Relaxed point defects in BiNbK2O6 (Pmc21)

Each is one defect in a periodic cell, named by the atoms that it adds and removes. Nearby atoms may have rearranged, and its site needn't be the most stable one. Unless it was free, the lattice is the bulk crystal's, which may come from another functional.

One K vacancy (Bi20K39Nb20O120, charge -1), relaxed in r2SCAN:
199
Lattice="8.1726 -11.5655 5.8056 -8.1726 -11.5655 5.8056 8.1726 -5.7828 -11.6112" pbc="T T T"
O 8.175 -8.96 -9.884
O 6.064 -7.226 -8.753
K 6.034 -10.117 -8.667
K 10.315 -10.115 -8.671
Bi 8.173 -7.223 -8.717
O 8.18 -11.29 -7.54
O 4.095 -11.569 -7.277
O 4.095 -8.656 -7.302
O 8.176 -14.174 -6.97
O 8.177 -8.389 -6.985
O 2.117 -15.976 -5.832
O 6.062 -15.897 -5.84
Bi 8.168 -15.904 -5.796
O 10.281 -15.905 -5.844
O 14.236 -15.896 -5.845
K 6.013 -13.016 -5.755
K 10.315 -13.014 -5.77
O 6.062 -10.125 -5.843
Bi 8.168 -10.12 -5.811
O 2.118 -10.049 -5.848
K 6.027 -7.247 -5.769
Nb 12.264 -15.901 -5.653
Nb 4.087 -4.337 -5.652
Nb 4.065 -15.862 -5.636
Nb 4.065 -10.16 -5.638
O -0.009 -17.62 -4.641
O 8.175 -17.627 -4.623
O 8.175 -11.84 -4.633
O 4.096 -17.32 -4.375
O 12.261 -17.322 -4.386
O 4.094 -14.476 -4.357
O 12.257 -14.468 -4.395
O 4.095 -8.694 -4.388
O 4.088 -5.761 -4.383
O 4.092 -11.537 -4.348
O 8.174 -20.522 -4.074
O 8.181 -14.739 -4.065
O 8.178 -8.955 -4.076
O -0.039 -14.794 -4.017
K 6.012 -21.669 -2.875
K 10.321 -21.681 -2.855
O 2.111 -18.789 -2.947
O 6.064 -18.793 -2.94
Bi 8.175 -18.799 -2.892
O 10.284 -18.795 -2.941
K 2.144 -15.892 -2.863
K 6.036 -15.895 -2.865
K 10.316 -15.898 -2.865
K 14.187 -15.906 -2.857
Bi 0.017 -13.016 -2.935
O 2.115 -13.018 -2.856
O 6.068 -13.01 -2.933
Bi 8.173 -13.005 -2.898
O 10.284 -13.007 -2.942
K 2.138 -10.132 -2.872
K 6.037 -10.118 -2.866
O 2.111 -7.235 -2.945
O 6.066 -7.229 -2.941
K 2.143 -4.334 -2.866
Nb 4.087 -18.782 -2.758
Nb 4.07 -13.012 -2.759
Nb 4.088 -7.241 -2.758
Nb 12.261 -18.798 -2.745
O 8.136 -22.799 -1.785
O 0.001 -17.074 -1.728
O 8.176 -17.07 -1.724
O -0.012 -11.296 -1.74
O 8.18 -11.282 -1.722
O 0.001 -5.514 -1.734
O 4.083 -23.154 -1.484
O 4.085 -20.221 -1.497
O 4.088 -17.37 -1.477
O 12.259 -17.371 -1.477
O 4.1 -14.449 -1.482
O 12.259 -14.442 -1.491
O 4.099 -11.586 -1.472
O 4.087 -8.665 -1.491
O 4.087 -5.814 -1.485
O 8.165 -19.961 -1.161
O -0.011 -14.166 -1.174
O 8.183 -14.169 -1.164
O 0 -8.393 -1.17
O 8.167 -25.715 -1.148
Bi 8.191 -27.435 0.008
K 6.022 -24.579 0.035
O 2.11 -21.684 -0.041
O 6.063 -21.69 -0.039
Bi 8.193 -21.719 -0.004
K 2.143 -18.797 0.032
K 6.033 -18.805 0.035
K 10.319 -18.804 0.039
O -2.112 -15.903 -0.038
Bi 0 -15.896 -0.006
O 2.113 -15.901 -0.038
O 6.067 -15.903 -0.034
Bi 8.176 -15.899 0.006
O 10.284 -15.903 -0.037
K -2.142 -13.013 0.03
K 2.143 -13.018 0.035
K 6.033 -13.012 0.03
K 10.32 -13.011 0.039
O -2.11 -10.122 -0.044
Bi 0 -10.13 -0.005
O 2.111 -10.127 -0.042
O 6.066 -10.115 -0.035
Bi 8.177 -10.11 0.008
K 2.143 -7.239 0.037
K 6.031 -7.236 0.043
Bi 0.001 -4.344 -0.004
O 2.111 -4.344 -0.044
Nb 4.091 -21.683 0.146
Nb 4.089 -15.896 0.149
Nb 4.088 -10.128 0.148
O 8.179 -23.439 1.144
O -0.002 -17.62 1.169
O 8.173 -17.625 1.174
O 0 -11.847 1.174
O 8.173 -11.838 1.175
O -0.001 -6.063 1.17
O 4.085 -23.105 1.419
O 4.088 -20.252 1.408
O 4.09 -17.324 1.421
O -4.086 -14.472 1.409
O 4.089 -14.468 1.414
O -4.084 -11.543 1.425
O 4.088 -11.544 1.425
O 4.085 -8.69 1.408
O 4.086 -5.761 1.418
O 8.164 -20.536 1.728
O 0.003 -14.743 1.735
O 8.175 -14.734 1.737
O 0 -8.964 1.726
O 6.062 -24.574 2.859
K 2.144 -21.681 2.939
K 6.028 -21.685 2.934
Bi 0.002 -18.79 2.9
O 2.113 -18.79 2.86
O 6.063 -18.796 2.862
Bi 8.174 -18.804 2.898
K -2.142 -15.899 2.938
K 2.145 -15.897 2.941
K 6.034 -15.897 2.938
O -6.061 -13.006 2.865
O -2.107 -13.017 2.861
Bi 0.001 -13.014 2.908
O 2.111 -13.01 2.865
O 6.063 -13.009 2.864
Bi 8.175 -13.001 2.91
K -2.141 -10.111 2.948
K 2.14 -10.113 2.942
K 6.031 -10.107 2.944
O -2.118 -7.231 2.876
Bi -0.01 -7.234 2.905
O 2.107 -7.23 2.861
Nb 4.092 -24.573 3.054
Nb 4.088 -18.792 3.052
Nb -4.084 -13.004 3.061
Nb 4.087 -13.01 3.058
Nb -4.114 -7.227 3.112
Nb 4.089 -7.229 3.051
O 0.003 -17.069 4.074
O 0.001 -11.292 4.08
O 8.163 -11.278 4.083
O 4.088 -23.154 4.323
O 4.086 -20.224 4.313
O 4.089 -17.373 4.325
O -4.086 -14.447 4.314
O 4.088 -14.441 4.313
O -4.078 -11.595 4.323
O 4.087 -11.588 4.325
O -4.083 -8.679 4.325
O 4.083 -8.66 4.312
O 0.006 -19.95 4.635
O 0.002 -14.177 4.641
O 8.177 -14.174 4.635
O 2.113 -21.683 5.77
K 2.148 -18.796 5.845
O -2.111 -15.905 5.761
Bi 0.001 -15.909 5.813
O 2.113 -15.907 5.767
O 6.064 -15.901 5.759
K -6.026 -13.011 5.847
K -2.145 -13.003 5.846
K 2.144 -13.015 5.848
K 6.033 -13.007 5.84
K 6.025 -18.802 5.856
Nb 4.088 -21.68 5.967
Nb -4.086 -15.905 5.951
Nb 4.089 -15.907 5.966
O -0.009 -17.633 6.981
O 4.092 -20.261 7.223
O 4.095 -17.317 7.234
O -4.087 -14.473 7.212
O 4.089 -14.469 7.217
O -0.003 -20.516 7.549
O 2.122 -18.785 8.607
O -2.11 -18.793 8.675
Bi 0.018 -18.787 8.74
K 2.141 -21.668 8.767
